Relaxed structures from a DFT study of the reaction MoO2Br2* → MoOBr2* + O* on Mo(110) precovered with 8.0 O per nm²

They can include metastable forms and reference structures, such as a clean host or a free molecule. Learned potentials proposed many of the starting structures, and made any amorphous part.

A slab (Mo64O9), relaxed in rev-vdW-DF2 with the first 32 atoms held:
73
Lattice="10.9074 0 0 -3.6358 10.2836 0 0 0 22.5" pbc="T T F"
Mo 0 0 6
Mo 2.727 0 6
Mo 5.454 0 6
Mo 8.181 0 6
Mo -0.909 2.571 6
Mo 1.818 2.571 6
Mo 4.545 2.571 6
Mo 7.272 2.571 6
Mo -1.818 5.142 6
Mo 0.909 5.142 6
Mo 3.636 5.142 6
Mo 6.363 5.142 6
Mo -2.727 7.713 6
Mo 0 7.713 6
Mo 2.727 7.713 6
Mo 5.454 7.713 6
Mo 0.909 1.285 8.226
Mo 3.636 1.285 8.226
Mo 6.363 1.285 8.226
Mo 9.089 1.285 8.226
Mo 0 3.856 8.226
Mo 2.727 3.856 8.226
Mo 5.454 3.856 8.226
Mo 8.181 3.856 8.226
Mo -0.909 6.427 8.226
Mo 1.818 6.427 8.226
Mo 4.545 6.427 8.226
Mo 7.272 6.427 8.226
Mo -1.818 8.998 8.226
Mo 0.909 8.998 8.226
Mo 3.636 8.998 8.226
Mo 6.363 8.998 8.226
Mo 2.724 0.002 10.429
Mo 10.892 0.03 10.449
Mo 1.784 2.576 10.449
Mo 4.524 2.575 10.445
Mo 8.17 7.731 10.445
Mo 5.433 0.009 10.454
Mo 8.159 0.02 10.478
Mo 7.27 2.566 10.473
Mo 9.982 2.583 10.463
Mo -1.813 5.145 10.473
Mo 6.356 5.147 10.491
Mo 0.883 5.156 10.478
Mo 3.602 5.151 10.503
Mo -0.016 7.73 10.454
Mo 2.698 7.733 10.483
Mo 5.434 7.742 10.503
Mo 0.946 1.26 12.588
Mo 3.628 1.352 12.571
Mo -1.883 8.984 12.571
Mo 0.785 9.086 12.616
Mo 6.298 1.419 12.663
Mo 2.759 3.9 12.691
Mo 8.165 3.868 12.727
Mo 5.431 3.953 12.676
Mo -1.057 6.445 12.664
Mo 7.174 6.417 12.676
Mo 1.641 6.539 12.722
Mo 4.408 6.524 12.744
Mo 6.332 8.953 12.69
Mo 3.472 9.127 12.723
Mo 9.117 1.262 12.755
Mo 0.031 3.838 12.755
O -0.289 2.132 13.876
O 7.692 2.195 13.876
O 4.113 4.843 13.887
O 6.826 4.815 13.894
O -1.323 4.871 13.876
O 1.413 4.868 13.861
O 5.895 7.363 13.887
O 3.027 7.5 13.878
O 4.97 9.9 13.862
